Relaxed structures from a DFT study of Ru(Me-amd)2(CO)2 adsorbed on Ru(0001) precovered with 10.1 H per nm²

They can include metastable forms and reference structures, such as a clean host or a free molecule. Learned potentials proposed many of the starting structures, and made any amorphous part.

A slab (C10H34N4O2Ru101), relaxed in rev-vdW-DF2 with the first 50 atoms held:
151
Lattice="13.5531 0 0 -6.7765 11.7373 0 0 0 27.5" pbc="T T F"
Ru 0 1.565 6
Ru 2.711 1.565 6
Ru 5.421 1.565 6
Ru 8.132 1.565 6
Ru 10.842 1.565 6
Ru -1.355 3.912 6
Ru 1.355 3.912 6
Ru 4.066 3.912 6
Ru 6.777 3.912 6
Ru 9.487 3.912 6
Ru -2.711 6.26 6
Ru 0 6.26 6
Ru 2.711 6.26 6
Ru 5.421 6.26 6
Ru 8.132 6.26 6
Ru -4.066 8.607 6
Ru -1.355 8.607 6
Ru 1.355 8.607 6
Ru 4.066 8.607 6
Ru 6.776 8.607 6
Ru -5.421 10.955 6
Ru -2.711 10.955 6
Ru 0 10.955 6
Ru 2.711 10.955 6
Ru 5.421 10.955 6
Ru 1.355 0.782 8.138
Ru 4.066 0.782 8.138
Ru 6.777 0.782 8.138
Ru 9.487 0.782 8.138
Ru 12.198 0.782 8.138
Ru 0 3.13 8.138
Ru 2.711 3.13 8.138
Ru 5.421 3.13 8.138
Ru 8.132 3.13 8.138
Ru 10.843 3.13 8.138
Ru -1.355 5.477 8.138
Ru 1.355 5.477 8.138
Ru 4.066 5.477 8.138
Ru 6.777 5.477 8.138
Ru 9.487 5.477 8.138
Ru -2.711 7.825 8.138
Ru 0 7.825 8.138
Ru 2.711 7.825 8.138
Ru 5.421 7.825 8.138
Ru 8.132 7.825 8.138
Ru -4.066 10.172 8.138
Ru -1.355 10.172 8.138
Ru 1.355 10.172 8.138
Ru 4.066 10.172 8.138
Ru 6.777 10.172 8.138
Ru -1.359 3.913 10.25
Ru 1.355 3.909 10.247
Ru 6.78 3.901 10.242
Ru -4.053 8.606 10.245
Ru 0 1.563 10.254
Ru 2.71 1.572 10.262
Ru 5.422 1.562 10.266
Ru 8.137 1.56 10.268
Ru 10.843 1.57 10.261
Ru 4.061 3.912 10.254
Ru 9.488 3.926 10.265
Ru 8.133 6.249 10.252
Ru -2.72 6.254 10.265
Ru -0.001 6.254 10.275
Ru 2.705 6.258 10.257
Ru 5.438 6.273 10.266
Ru -1.353 8.604 10.268
Ru 1.365 8.606 10.268
Ru 4.096 8.589 10.296
Ru 6.772 8.591 10.264
Ru 2.717 10.946 10.265
Ru -5.424 10.961 10.261
Ru -2.712 10.955 10.267
Ru 0.001 10.951 10.27
Ru 5.418 10.96 10.264
Ru 2.718 3.14 12.347
Ru 5.425 3.119 12.334
Ru 8.124 3.14 12.338
Ru 10.839 3.155 12.349
Ru 4.006 5.449 12.337
Ru -2.737 7.824 12.349
Ru -4.047 10.169 12.336
Ru 6.77 10.203 12.345
Ru 1.359 0.774 12.382
Ru 4.064 0.779 12.388
Ru 6.777 0.782 12.389
Ru 9.495 0.764 12.384
Ru 12.191 0.784 12.387
Ru -0.002 3.158 12.38
Ru 6.774 5.428 12.374
Ru -1.387 5.47 12.354
Ru 1.351 5.478 12.353
Ru 9.45 5.504 12.442
Ru 0.015 7.825 12.386
Ru 2.715 7.826 12.353
Ru 8.174 7.821 12.366
Ru -1.355 10.168 12.393
Ru 1.361 10.167 12.392
Ru 4.064 10.159 12.358
Ru 5.428 7.808 12.529
H 5.42 0 13.434
H 8.135 0.007 13.435
H -0.009 0.213 13.442
H 9.505 2.345 13.37
H -1.363 2.374 13.406
H 1.362 2.372 13.401
H 4.064 2.398 13.42
H 6.769 2.383 13.415
H -0.01 4.681 13.426
H -1.378 7.03 13.377
H 1.39 7.005 13.434
H -2.758 9.357 13.434
H -0.006 9.387 13.44
H 2.753 9.36 13.434
H -4.106 11.724 13.434
H 4.108 11.729 13.441
C 5.347 6.074 13.892
C 7.014 8.62 13.873
O 4.344 5.568 14.466
O 7.013 9.727 14.467
N 9.022 5.636 14.575
Ru 7.078 6.774 14.715
H 8.396 3.636 14.861
H 10.119 3.916 15.195
C 9.109 4.348 15.299
H -1.95 5.716 15.331
H 6.198 3.624 15.389
C 9.657 6.622 15.379
H 4.011 8.442 15.59
H -1.944 7.446 15.736
N 8.793 7.51 15.73
H -4.221 9.527 15.824
C -2.489 6.502 15.875
H 5.352 9.568 15.922
N 5.833 7.549 16.193
C 4.878 8.635 16.249
N 6.491 5.472 16.335
C 6.189 4.052 16.406
H 8.871 4.491 16.366
C -4.479 8.697 16.504
H 5.19 3.856 16.821
C 5.636 6.378 16.805
H 6.937 3.507 17.004
H -2.491 6.26 16.951
H 8.168 8.981 17.054
H -3.651 8.536 17.21
H 3.606 5.932 17.298
H 4.512 8.771 17.279
C 4.561 6.125 17.814
H 4.801 5.26 18.442
H 4.421 6.999 18.463

A slab (C10H34N4O2Ru101), relaxed in rev-vdW-DF2 with the first 50 atoms held:
151
Lattice="13.5531 0 0 -6.7765 11.7373 0 0 0 27.5" pbc="T T F"
Ru 0 1.565 6
Ru 2.711 1.565 6
Ru 5.421 1.565 6
Ru 8.132 1.565 6
Ru 10.842 1.565 6
Ru -1.355 3.912 6
Ru 1.355 3.912 6
Ru 4.066 3.912 6
Ru 6.777 3.912 6
Ru 9.487 3.912 6
Ru -2.711 6.26 6
Ru 0 6.26 6
Ru 2.711 6.26 6
Ru 5.421 6.26 6
Ru 8.132 6.26 6
Ru -4.066 8.607 6
Ru -1.355 8.607 6
Ru 1.355 8.607 6
Ru 4.066 8.607 6
Ru 6.776 8.607 6
Ru -5.421 10.955 6
Ru -2.711 10.955 6
Ru 0 10.955 6
Ru 2.711 10.955 6
Ru 5.421 10.955 6
Ru 1.355 0.782 8.138
Ru 4.066 0.782 8.138
Ru 6.777 0.782 8.138
Ru 9.487 0.782 8.138
Ru 12.198 0.782 8.138
Ru 0 3.13 8.138
Ru 2.711 3.13 8.138
Ru 5.421 3.13 8.138
Ru 8.132 3.13 8.138
Ru 10.843 3.13 8.138
Ru -1.355 5.477 8.138
Ru 1.355 5.477 8.138
Ru 4.066 5.477 8.138
Ru 6.777 5.477 8.138
Ru 9.487 5.477 8.138
Ru -2.711 7.825 8.138
Ru 0 7.825 8.138
Ru 2.711 7.825 8.138
Ru 5.421 7.825 8.138
Ru 8.132 7.825 8.138
Ru -4.066 10.172 8.138
Ru -1.355 10.172 8.138
Ru 1.355 10.172 8.138
Ru 4.066 10.172 8.138
Ru 6.777 10.172 8.138
Ru 10.855 1.571 10.238
Ru -0.008 1.569 10.271
Ru 2.707 1.566 10.262
Ru 5.418 1.558 10.271
Ru 8.144 1.556 10.254
Ru -1.352 3.906 10.271
Ru 1.356 3.91 10.258
Ru 4.072 3.913 10.267
Ru 6.782 3.907 10.267
Ru 9.482 3.897 10.264
Ru -2.709 6.262 10.253
Ru 0 6.254 10.268
Ru 2.711 6.256 10.264
Ru 5.419 6.258 10.264
Ru 8.136 6.26 10.264
Ru -4.065 8.606 10.255
Ru -1.355 8.61 10.256
Ru 1.351 8.611 10.268
Ru 4.065 8.606 10.264
Ru 6.782 8.607 10.268
Ru -2.706 10.949 10.262
Ru -5.421 10.951 10.255
Ru 0.001 10.955 10.266
Ru 2.718 10.959 10.258
Ru 5.406 10.951 10.256
Ru 1.373 0.766 12.332
Ru 8.116 3.14 12.328
Ru -1.365 5.496 12.341
Ru 9.495 5.468 12.346
Ru 1.391 10.148 12.323
Ru 4.06 10.139 12.319
Ru 6.746 10.164 12.326
Ru 4.073 0.79 12.386
Ru 6.783 0.803 12.36
Ru 9.501 0.768 12.441
Ru 12.2 0.758 12.359
Ru 2.722 3.133 12.378
Ru 5.424 3.13 12.355
Ru 10.843 3.162 12.38
Ru 1.366 5.482 12.381
Ru 4.065 5.473 12.391
Ru 6.773 5.456 12.381
Ru -2.712 7.802 12.382
Ru 0.024 7.843 12.39
Ru 2.722 7.844 12.361
Ru 8.104 7.832 12.394
Ru 5.409 7.856 12.362
Ru -4.09 10.181 12.385
Ru -1.353 10.169 12.387
Ru -0.066 3.079 12.491
H 1.363 2.337 13.382
H 4.096 2.322 13.438
H -0.005 4.699 13.377
H 2.697 4.688 13.441
H 5.437 4.691 13.438
H 8.16 4.665 13.418
H -4.053 7.036 13.416
H -1.369 7.058 13.418
H 1.353 7.058 13.426
H 4.066 7.089 13.429
H 6.772 7.06 13.42
H -2.721 9.378 13.405
H 0.019 9.411 13.431
H 8.11 9.395 13.425
H -4.072 11.719 13.425
H -1.426 11.707 13.402
C 8.61 0.924 14.153
N 12.271 1.074 14.435
O 7.438 0.83 14.521
C -0.992 2.522 14.467
N 11.21 3.09 14.477
H 0.671 0.302 14.802
H -1.833 5.124 14.86
H 6.098 10.887 14.998
H 10.007 4.692 15.085
C 13.184 0.193 15.167
Ru 10.305 1.275 15.2
C 11.036 4.333 15.224
H 7.59 3.364 15.273
H 0.9 2.468 15.532
H 0.149 4.063 15.481
C -0.063 2.991 15.576
C 3.217 11.282 15.828
H 13.173 0.4 16.247
C 7.726 3.043 16.316
H -2.327 4.178 16.3
O 3.1 10.22 16.277
N 8.977 2.329 16.45
H 6.862 2.41 16.577
H -0.529 2.813 16.56
H 7.714 3.947 16.945
N 10.936 1.756 17.21
C 9.754 2.317 17.516
H 12.8 1.28 18.088
C 11.725 1.074 18.216
H 4.81 11.716 18.172
H 8.582 3.588 18.794
C 9.382 2.843 18.871
H 11.447 1.401 19.23
H 10.246 3.305 19.367
H 9.014 2.028 19.515

A slab (C10H34N4O2Ru101), relaxed in rev-vdW-DF2 with the first 50 atoms held:
151
Lattice="13.5531 0 0 -6.7765 11.7373 0 0 0 27.5" pbc="T T F"
Ru 0 1.565 6
Ru 2.711 1.565 6
Ru 5.421 1.565 6
Ru 8.132 1.565 6
Ru 10.842 1.565 6
Ru -1.355 3.912 6
Ru 1.355 3.912 6
Ru 4.066 3.912 6
Ru 6.777 3.912 6
Ru 9.487 3.912 6
Ru -2.711 6.26 6
Ru 0 6.26 6
Ru 2.711 6.26 6
Ru 5.421 6.26 6
Ru 8.132 6.26 6
Ru -4.066 8.607 6
Ru -1.355 8.607 6
Ru 1.355 8.607 6
Ru 4.066 8.607 6
Ru 6.776 8.607 6
Ru -5.421 10.955 6
Ru -2.711 10.955 6
Ru 0 10.955 6
Ru 2.711 10.955 6
Ru 5.421 10.955 6
Ru 1.355 0.782 8.138
Ru 4.066 0.782 8.138
Ru 6.777 0.782 8.138
Ru 9.487 0.782 8.138
Ru 12.198 0.782 8.138
Ru 0 3.13 8.138
Ru 2.711 3.13 8.138
Ru 5.421 3.13 8.138
Ru 8.132 3.13 8.138
Ru 10.843 3.13 8.138
Ru -1.355 5.477 8.138
Ru 1.355 5.477 8.138
Ru 4.066 5.477 8.138
Ru 6.777 5.477 8.138
Ru 9.487 5.477 8.138
Ru -2.711 7.825 8.138
Ru 0 7.825 8.138
Ru 2.711 7.825 8.138
Ru 5.421 7.825 8.138
Ru 8.132 7.825 8.138
Ru -4.066 10.172 8.138
Ru -1.355 10.172 8.138
Ru 1.355 10.172 8.138
Ru 4.066 10.172 8.138
Ru 6.777 10.172 8.138
Ru 10.855 1.569 10.239
Ru -0.007 1.567 10.269
Ru 2.706 1.565 10.265
Ru 5.417 1.559 10.275
Ru 8.143 1.557 10.255
Ru -1.352 3.906 10.27
Ru 1.357 3.908 10.257
Ru 4.072 3.913 10.267
Ru 6.78 3.906 10.269
Ru 9.48 3.895 10.264
Ru -2.708 6.261 10.251
Ru -0.001 6.255 10.268
Ru 2.711 6.256 10.256
Ru 5.42 6.254 10.251
Ru 8.139 6.259 10.259
Ru -4.068 8.604 10.26
Ru -1.355 8.606 10.26
Ru 1.356 8.609 10.275
Ru 4.068 8.607 10.273
Ru 6.777 8.606 10.27
Ru -5.418 10.952 10.251
Ru -2.708 10.951 10.261
Ru -0.002 10.956 10.264
Ru 2.713 10.961 10.26
Ru 5.412 10.953 10.256
Ru 1.366 0.763 12.336
Ru 8.111 3.141 12.33
Ru -1.363 5.495 12.336
Ru 9.476 5.474 12.343
Ru 5.425 7.794 12.341
Ru 1.369 10.153 12.34
Ru 6.767 10.15 12.344
Ru 4.073 0.789 12.389
Ru 6.786 0.804 12.363
Ru 9.501 0.786 12.441
Ru 12.201 0.767 12.363
Ru 2.726 3.129 12.378
Ru 5.425 3.129 12.358
Ru 10.842 3.162 12.377
Ru 1.383 5.494 12.38
Ru 4.081 5.505 12.364
Ru 6.764 5.492 12.355
Ru -2.713 7.803 12.383
Ru 0.009 7.831 12.392
Ru 2.73 7.803 12.364
Ru 8.102 7.81 12.366
Ru 4.062 10.145 12.356
Ru -4.085 10.177 12.383
Ru -1.352 10.165 12.383
Ru -0.066 3.079 12.484
H 1.362 2.34 13.379
H 4.095 2.328 13.442
H 0.008 4.695 13.36
H 2.707 4.704 13.425
H 5.437 4.741 13.43
H 8.149 4.684 13.408
H 1.365 7.026 13.437
H 9.484 7.021 13.418
H -1.372 7.058 13.426
H -2.723 9.376 13.407
H -0.003 9.416 13.434
H 2.731 9.394 13.42
H 5.419 9.396 13.413
H 8.111 9.392 13.421
H -4.074 11.719 13.423
H -1.425 11.706 13.401
C 8.615 0.94 14.159
N 12.272 1.103 14.444
O 7.444 0.829 14.525
C -0.993 2.551 14.466
N 11.21 3.119 14.472
H 0.669 0.328 14.814
H -1.832 5.156 14.84
H 10.006 4.726 15.067
H 6.093 10.935 15.077
C 13.187 0.242 15.198
Ru 10.302 1.313 15.206
C -2.518 4.368 15.21
H 7.564 3.382 15.256
H 0.902 2.516 15.527
H 0.141 4.105 15.467
C -0.064 3.033 15.57
C 3.218 11.331 15.864
H 13.194 0.498 16.267
C 7.706 3.07 16.302
H -2.326 4.22 16.286
O 3.106 10.281 16.341
N 8.967 2.376 16.44
H 6.852 2.426 16.567
H -0.526 2.859 16.556
H 7.68 3.978 16.925
N 10.925 1.815 17.213
C 9.74 2.378 17.508
H -0.771 1.377 18.127
H 11.605 0.041 18.157
C 11.711 1.139 18.225
H 8.637 3.741 18.749
C 9.363 2.925 18.852
H 11.398 1.436 19.238
H 10.242 3.308 19.386
H 8.895 2.145 19.474

A slab (C10H34N4O2Ru101), relaxed in rev-vdW-DF2 with the first 50 atoms held:
151
Lattice="13.5531 0 0 -6.7765 11.7373 0 0 0 27.5" pbc="T T F"
Ru 0 1.565 6
Ru 2.711 1.565 6
Ru 5.421 1.565 6
Ru 8.132 1.565 6
Ru 10.842 1.565 6
Ru -1.355 3.912 6
Ru 1.355 3.912 6
Ru 4.066 3.912 6
Ru 6.777 3.912 6
Ru 9.487 3.912 6
Ru -2.711 6.26 6
Ru 0 6.26 6
Ru 2.711 6.26 6
Ru 5.421 6.26 6
Ru 8.132 6.26 6
Ru -4.066 8.607 6
Ru -1.355 8.607 6
Ru 1.355 8.607 6
Ru 4.066 8.607 6
Ru 6.776 8.607 6
Ru -5.421 10.955 6
Ru -2.711 10.955 6
Ru 0 10.955 6
Ru 2.711 10.955 6
Ru 5.421 10.955 6
Ru 1.355 0.782 8.138
Ru 4.066 0.782 8.138
Ru 6.777 0.782 8.138
Ru 9.487 0.782 8.138
Ru 12.198 0.782 8.138
Ru 0 3.13 8.138
Ru 2.711 3.13 8.138
Ru 5.421 3.13 8.138
Ru 8.132 3.13 8.138
Ru 10.843 3.13 8.138
Ru -1.355 5.477 8.138
Ru 1.355 5.477 8.138
Ru 4.066 5.477 8.138
Ru 6.777 5.477 8.138
Ru 9.487 5.477 8.138
Ru -2.711 7.825 8.138
Ru 0 7.825 8.138
Ru 2.711 7.825 8.138
Ru 5.421 7.825 8.138
Ru 8.132 7.825 8.138
Ru -4.066 10.172 8.138
Ru -1.355 10.172 8.138
Ru 1.355 10.172 8.138
Ru 4.066 10.172 8.138
Ru 6.777 10.172 8.138
Ru 10.843 1.567 10.249
Ru 4.061 3.914 10.247
Ru -0.001 1.567 10.253
Ru 2.71 1.571 10.258
Ru 5.422 1.563 10.262
Ru 8.137 1.565 10.269
Ru -1.358 3.912 10.255
Ru 1.358 3.906 10.252
Ru 6.776 3.902 10.25
Ru 9.486 3.927 10.274
Ru 8.132 6.25 10.255
Ru -2.722 6.255 10.273
Ru 0.003 6.257 10.263
Ru 2.708 6.26 10.254
Ru 5.438 6.274 10.267
Ru -4.056 8.605 10.25
Ru -1.354 8.603 10.27
Ru 1.363 8.608 10.266
Ru 4.095 8.591 10.292
Ru 6.772 8.591 10.265
Ru 2.714 10.949 10.265
Ru -5.425 10.961 10.26
Ru -2.713 10.954 10.266
Ru 0 10.951 10.27
Ru 5.418 10.959 10.261
Ru 2.742 3.124 12.327
Ru 5.402 3.108 12.316
Ru 8.111 3.143 12.349
Ru 4.002 5.439 12.329
Ru 1.347 5.478 12.345
Ru 2.712 7.831 12.349
Ru -4.045 10.168 12.336
Ru 6.769 10.21 12.343
Ru 1.378 0.786 12.382
Ru 4.062 0.798 12.359
Ru 6.757 0.793 12.392
Ru 9.491 0.77 12.383
Ru 12.191 0.786 12.382
Ru 10.839 3.124 12.369
Ru 0.016 3.151 12.382
Ru 6.771 5.432 12.382
Ru -1.357 5.487 12.372
Ru -2.743 7.836 12.358
Ru 0.012 7.826 12.387
Ru 8.169 7.823 12.377
Ru -1.358 10.169 12.391
Ru 1.359 10.171 12.39
Ru 4.06 10.162 12.357
Ru 9.416 5.523 12.483
Ru 5.417 7.813 12.526
H 2.671 0.005 13.433
H 5.418 0.02 13.43
H 8.131 0.01 13.425
H -0.009 0.207 13.424
H 9.501 2.347 13.389
H -1.358 2.351 13.41
H 1.388 2.364 13.41
H 6.736 2.375 13.422
H -2.678 4.675 13.358
H 0.015 4.692 13.428
H -1.374 7.035 13.394
H 1.399 7.007 13.429
H -2.761 9.367 13.445
H -0.005 9.39 13.437
H 2.755 9.363 13.434
H 4.111 11.723 13.436
C 5.314 6.074 13.89
C 6.992 8.639 13.868
O 4.311 5.552 14.451
O 6.998 9.748 14.463
N 8.917 5.673 14.624
Ru 7.008 6.807 14.732
H 8.287 3.67 14.873
H 9.996 3.95 15.271
C 8.983 4.381 15.34
H 6.106 3.672 15.447
H -2.045 5.732 15.389
C 9.565 6.65 15.428
H 3.899 8.502 15.596
H -2.034 7.466 15.775
N 8.712 7.554 15.766
H 5.267 9.621 15.827
C -2.582 6.524 15.923
H -4.235 9.553 15.852
N 5.733 7.611 16.17
C 4.794 8.711 16.212
H 8.709 4.518 16.398
N 6.388 5.537 16.368
C 6.075 4.12 16.455
C -4.548 8.742 16.532
H 5.065 3.937 16.849
C 5.524 6.454 16.802
H -2.583 6.295 17.002
H 8.09 9.066 17.044
H 6.804 3.58 17.081
H 4.47 8.901 17.248
H 3.485 6.022 17.261
H -3.752 8.562 17.271
C 4.428 6.224 17.794
H 4.653 5.372 18.445
H 4.276 7.113 18.42

A slab (C10H34N4O2Ru101), relaxed in rev-vdW-DF2 with the first 50 atoms held:
151
Lattice="13.5531 0 0 -6.7765 11.7373 0 0 0 27.5" pbc="T T F"
Ru 0 1.565 6
Ru 2.711 1.565 6
Ru 5.421 1.565 6
Ru 8.132 1.565 6
Ru 10.842 1.565 6
Ru -1.355 3.912 6
Ru 1.355 3.912 6
Ru 4.066 3.912 6
Ru 6.777 3.912 6
Ru 9.487 3.912 6
Ru -2.711 6.26 6
Ru 0 6.26 6
Ru 2.711 6.26 6
Ru 5.421 6.26 6
Ru 8.132 6.26 6
Ru -4.066 8.607 6
Ru -1.355 8.607 6
Ru 1.355 8.607 6
Ru 4.066 8.607 6
Ru 6.776 8.607 6
Ru -5.421 10.955 6
Ru -2.711 10.955 6
Ru 0 10.955 6
Ru 2.711 10.955 6
Ru 5.421 10.955 6
Ru 1.355 0.782 8.138
Ru 4.066 0.782 8.138
Ru 6.777 0.782 8.138
Ru 9.487 0.782 8.138
Ru 12.198 0.782 8.138
Ru 0 3.13 8.138
Ru 2.711 3.13 8.138
Ru 5.421 3.13 8.138
Ru 8.132 3.13 8.138
Ru 10.843 3.13 8.138
Ru -1.355 5.477 8.138
Ru 1.355 5.477 8.138
Ru 4.066 5.477 8.138
Ru 6.777 5.477 8.138
Ru 9.487 5.477 8.138
Ru -2.711 7.825 8.138
Ru 0 7.825 8.138
Ru 2.711 7.825 8.138
Ru 5.421 7.825 8.138
Ru 8.132 7.825 8.138
Ru -4.066 10.172 8.138
Ru -1.355 10.172 8.138
Ru 1.355 10.172 8.138
Ru 4.066 10.172 8.138
Ru 6.777 10.172 8.138
Ru -0.005 1.57 10.256
Ru 2.71 1.561 10.258
Ru 5.423 1.564 10.266
Ru 8.135 1.567 10.261
Ru 10.845 1.558 10.27
Ru -1.351 3.912 10.263
Ru 1.365 3.91 10.254
Ru 4.064 3.914 10.271
Ru 6.775 3.913 10.268
Ru 9.49 3.911 10.262
Ru -2.711 6.255 10.269
Ru -0.001 6.261 10.26
Ru 2.708 6.26 10.264
Ru 5.425 6.255 10.26
Ru 8.136 6.261 10.258
Ru -4.066 8.607 10.267
Ru -1.356 8.607 10.267
Ru 1.361 8.607 10.27
Ru 4.071 8.603 10.261
Ru 6.769 8.609 10.262
Ru -5.42 10.957 10.256
Ru -2.712 10.959 10.273
Ru 0 10.95 10.26
Ru 2.715 10.955 10.259
Ru 5.429 10.952 10.262
Ru 1.339 0.784 12.338
Ru 0.022 3.131 12.339
Ru 2.71 3.105 12.343
Ru 6.796 5.489 12.343
Ru 5.435 7.804 12.345
Ru 8.106 7.822 12.342
Ru 6.808 10.159 12.344
Ru 4.048 0.823 12.37
Ru 6.789 0.776 12.367
Ru 9.461 0.771 12.365
Ru 12.239 0.778 12.366
Ru 5.416 3.133 12.369
Ru 8.13 3.132 12.364
Ru 10.853 3.147 12.396
Ru -1.336 5.468 12.365
Ru 1.349 5.454 12.363
Ru 4.079 5.498 12.369
Ru 9.445 5.475 12.367
Ru -2.731 7.831 12.39
Ru 0.005 7.801 12.395
Ru 2.738 7.809 12.365
Ru -4.099 10.171 12.364
Ru -1.338 10.184 12.392
Ru 1.357 10.201 12.362
Ru 4.071 10.172 12.393
H 2.665 0.029 13.423
H 5.427 0.025 13.415
H -1.313 2.347 13.421
H 6.775 2.341 13.421
H 9.485 2.359 13.418
H 2.688 4.674 13.41
H 5.422 4.727 13.421
H 10.839 4.679 13.425
H -1.344 7.035 13.427
H 1.366 7.01 13.418
H 9.436 7.04 13.423
H -2.738 9.383 13.399
H 0.01 9.403 13.415
H 2.734 9.402 13.415
H 5.439 9.385 13.414
H 4.073 11.718 13.411
H 1.27 11.462 15.242
H -1.609 10.207 15.384
H 0.329 8.295 15.551
H 2.05 8.71 15.712
H -3.339 9.974 15.73
H -2.361 6.744 15.824
H -3.715 7.885 15.922
H 2.75 10.812 15.967
C -2.377 10.266 16.186
C 1.837 11.382 16.188
C 1.152 8.421 16.286
H 8.904 0.657 16.492
C -3.022 7.284 16.523
H -2.45 11.323 16.485
H 1.336 7.434 16.739
H -3.605 6.536 17.078
C 1.022 10.692 17.236
N 0.825 9.373 17.307
N -2.038 9.465 17.323
C -2.223 8.149 17.449
H 7.65 1.555 17.86
N 0.352 11.277 18.232
H -2.109 5.689 18.439
N -1.551 7.724 18.521
C 7.107 0.931 18.586
H 6.067 1.295 18.634
Ru -0.594 9.539 18.878
H -0.448 6.008 19
C -1.486 6.381 19.025
H 7.554 1.088 19.583
H -1.819 6.345 20.076
C 0.658 9.151 20.216
C -1.823 10.135 20.16
O -2.571 10.555 20.938
O 1.422 8.863 21.037

A slab (C10H34N4O2Ru101), relaxed in rev-vdW-DF2 with the first 50 atoms held:
151
Lattice="13.5531 0 0 -6.7765 11.7373 0 0 0 27.5" pbc="T T F"
Ru 0 1.565 6
Ru 2.711 1.565 6
Ru 5.421 1.565 6
Ru 8.132 1.565 6
Ru 10.842 1.565 6
Ru -1.355 3.912 6
Ru 1.355 3.912 6
Ru 4.066 3.912 6
Ru 6.776 3.912 6
Ru 9.487 3.912 6
Ru -2.711 6.26 6
Ru 0 6.26 6
Ru 2.711 6.26 6
Ru 5.421 6.26 6
Ru 8.132 6.26 6
Ru -4.066 8.607 6
Ru -1.355 8.607 6
Ru 1.355 8.607 6
Ru 4.066 8.607 6
Ru 6.776 8.607 6
Ru -5.421 10.955 6
Ru -2.711 10.955 6
Ru 0 10.955 6
Ru 2.711 10.955 6
Ru 5.421 10.955 6
Ru 1.355 0.782 8.138
Ru 4.066 0.782 8.138
Ru 6.776 0.782 8.138
Ru 9.487 0.782 8.138
Ru 12.198 0.782 8.138
Ru 0 3.13 8.138
Ru 2.711 3.13 8.138
Ru 5.421 3.13 8.138
Ru 8.132 3.13 8.138
Ru 10.842 3.13 8.138
Ru -1.355 5.477 8.138
Ru 1.355 5.477 8.138
Ru 4.066 5.477 8.138
Ru 6.776 5.477 8.138
Ru 9.487 5.477 8.138
Ru -2.711 7.825 8.138
Ru 0 7.825 8.138
Ru 2.711 7.825 8.138
Ru 5.421 7.825 8.138
Ru 8.132 7.825 8.138
Ru -4.066 10.172 8.138
Ru -1.355 10.172 8.138
Ru 1.355 10.172 8.138
Ru 4.066 10.172 8.138
Ru 6.776 10.172 8.138
Ru -0.005 1.57 10.256
Ru 2.71 1.561 10.258
Ru 5.423 1.564 10.266
Ru 8.135 1.567 10.261
Ru 10.845 1.558 10.27
Ru -1.352 3.912 10.263
Ru 1.365 3.909 10.254
Ru 4.064 3.913 10.271
Ru 6.775 3.912 10.269
Ru 9.49 3.91 10.262
Ru -2.711 6.256 10.269
Ru -0.001 6.261 10.26
Ru 2.708 6.26 10.264
Ru 5.425 6.255 10.26
Ru 8.136 6.261 10.258
Ru -4.066 8.607 10.267
Ru -1.356 8.607 10.268
Ru 1.361 8.607 10.27
Ru 4.071 8.602 10.261
Ru 6.769 8.609 10.262
Ru 0 10.95 10.26
Ru -5.42 10.957 10.256
Ru -2.712 10.959 10.273
Ru 2.715 10.954 10.258
Ru 5.429 10.951 10.262
Ru 1.339 0.783 12.338
Ru 0.022 3.13 12.339
Ru 2.71 3.105 12.343
Ru 6.796 5.489 12.344
Ru 5.435 7.804 12.345
Ru 8.106 7.822 12.342
Ru 6.808 10.159 12.344
Ru 4.048 0.824 12.369
Ru 6.79 0.777 12.367
Ru 9.461 0.771 12.365
Ru 12.239 0.778 12.366
Ru 5.416 3.133 12.369
Ru 8.13 3.132 12.364
Ru 10.853 3.147 12.396
Ru -1.336 5.468 12.365
Ru 1.349 5.454 12.363
Ru 4.079 5.498 12.369
Ru 9.445 5.474 12.367
Ru -2.731 7.832 12.391
Ru 0.005 7.801 12.395
Ru 2.739 7.809 12.365
Ru -4.098 10.171 12.365
Ru -1.338 10.183 12.392
Ru 1.357 10.201 12.362
Ru 4.071 10.171 12.393
H 2.664 0.029 13.423
H 5.427 0.028 13.413
H -1.312 2.346 13.421
H 6.775 2.341 13.421
H 9.485 2.359 13.417
H 2.688 4.673 13.41
H 5.422 4.727 13.421
H 10.839 4.679 13.425
H -1.344 7.034 13.427
H 1.367 7.009 13.416
H 9.435 7.04 13.423
H -2.739 9.383 13.403
H 0.012 9.403 13.416
H 2.735 9.4 13.414
H 5.439 9.385 13.414
H 4.074 11.718 13.41
H 1.421 11.405 15.251
H -1.54 10.271 15.363
H 0.339 8.248 15.534
H 2.083 8.539 15.713
H -2.425 6.883 15.805
H -3.27 10.188 15.772
H -3.717 8.095 15.896
H 2.855 10.588 15.895
C -2.271 10.397 16.192
C 2.011 11.235 16.17
C 1.162 8.315 16.277
H 9.187 0.466 16.496
C -3.063 7.454 16.5
H -2.243 11.456 16.49
H 1.272 7.317 16.73
H -3.689 6.735 17.045
C 1.17 10.591 17.227
N 0.893 9.286 17.297
N -1.961 9.57 17.321
C -2.226 8.267 17.438
H 8.018 1.445 17.886
N 0.552 11.213 18.233
H 6.333 1.309 18.449
C 7.345 0.878 18.546
H -2.339 5.821 18.494
N -1.593 7.798 18.515
H -0.577 5.967 18.73
Ru -0.511 9.542 18.873
C -1.552 6.433 18.962
H 7.666 1.033 19.589
H -1.682 6.389 20.054
C 0.714 9.062 20.205
C -1.692 10.215 20.16
O -2.408 10.68 20.943
O 1.459 8.719 21.022
